Relaxed crystal structures

La3Cu2O7 (Cmcm), relaxed in r2SCAN+U:
{"group": "Cmcm", "cell": {"a": 20.733, "b": 5.482, "c": 5.393}, "sites": [["La", "4c", 0, 0.7541, 0.25], ["La", "8g", 0.3197, 0.2608, 0.25], ["Cu", "8g", 0.0963, 0.2533, 0.25], ["O", "4c", 0, 0.3059, 0.25], ["O", "8g", 0.2069, 0.2, 0.25], ["O", "8e", 0.1073, 0.5, 0], ["O", "8e", 0.0871, 0, 0]]}

Y2CuO4 (I4/mmm), relaxed in r2SCAN+U:
{"group": "I4/mmm", "cell": {"a": 3.854, "c": 11.607}, "sites": [["Y", "4e", 0, 0, 0.3488], ["Cu", "2a", 0, 0, 0], ["O", "4c", 0, 0.5, 0], ["O", "4d", 0, 0.5, 0.25]]}

LaCu2O3 (Cmmm), relaxed in r2SCAN+U:
{"group": "Cmmm", "cell": {"a": 4.112, "b": 11.513, "c": 3.402}, "sites": [["La", "2c", 0.5, 0, 0.5], ["Cu", "4i", 0, 0.1718, 0], ["O", "2a", 0, 0, 0], ["O", "4i", 0, 0.3427, 0]]}

NaCu2O3 (Cmmm), relaxed in r2SCAN+U:
{"group": "Cmmm", "cell": {"a": 3.715, "b": 11.489, "c": 3.319}, "sites": [["Na", "2c", 0.5, 0, 0.5], ["Cu", "4i", 0, 0.1585, 0], ["O", "2a", 0, 0, 0], ["O", "4i", 0, 0.3213, 0]]}

CuMgO2 (P4/mmm), relaxed in r2SCAN+U:
{"group": "P4/mmm", "cell": {"a": 3.751, "c": 2.852}, "sites": [["Mg", "1d", 0.5, 0.5, 0.5], ["Cu", "1a", 0, 0, 0], ["O", "2f", 0, 0.5, 0]]}

Ca2La2Cu3O8 (I4/mmm), relaxed in r2SCAN+U:
{"group": "I4/mmm", "cell": {"a": 3.831, "c": 25.588}, "sites": [["La", "4e", 0, 0, 0.3067], ["Ca", "4e", 0, 0, 0.4386], ["Cu", "2a", 0, 0, 0], ["Cu", "4e", 0, 0, 0.1233], ["O", "4c", 0, 0.5, 0], ["O", "8g", 0, 0.5, 0.1235], ["O", "4e", 0, 0, 0.2159]]}

NaLaCu2O4 (I4/mmm), relaxed in r2SCAN+U:
{"group": "I4/mmm", "cell": {"a": 5.496, "c": 6.516}, "sites": [["La", "2a", 0, 0, 0], ["Na", "2b", 0, 0, 0.5], ["Cu", "4d", 0, 0.5, 0.25], ["O", "8f", 0.25, 0.25, 0.25]]}
